Relaxed surfaces of VN2B (R3m)

Miller indices refer to the conventional cell with roughly a = 2.7 Å, c = 13.7 Å. A slab's termination, or an adsorbate's site, needn't be the most stable one. Unless it was free, the lattice is the bulk crystal's, which may come from another functional.

A (0001) slab (3 B, 6 N and 3 V atoms), relaxed in r2SCAN with the first 4 atoms held:
12
Lattice="2.6557 0 0 -1.3278 2.2999 0 0 0 27.5908" pbc="T T F"
B 0 1.533 12.114
N 1.328 0.767 12.699
V 0 0 14.285
N 1.328 0.767 15.477
N 1.328 0.767 7.353
B 0 1.533 7.483
V 1.328 0.767 9.453
N 0 1.533 10.645
B 1.328 0.767 16.952
N 0 0 17.534
V 0 1.533 19.245
N 0 0 20.238
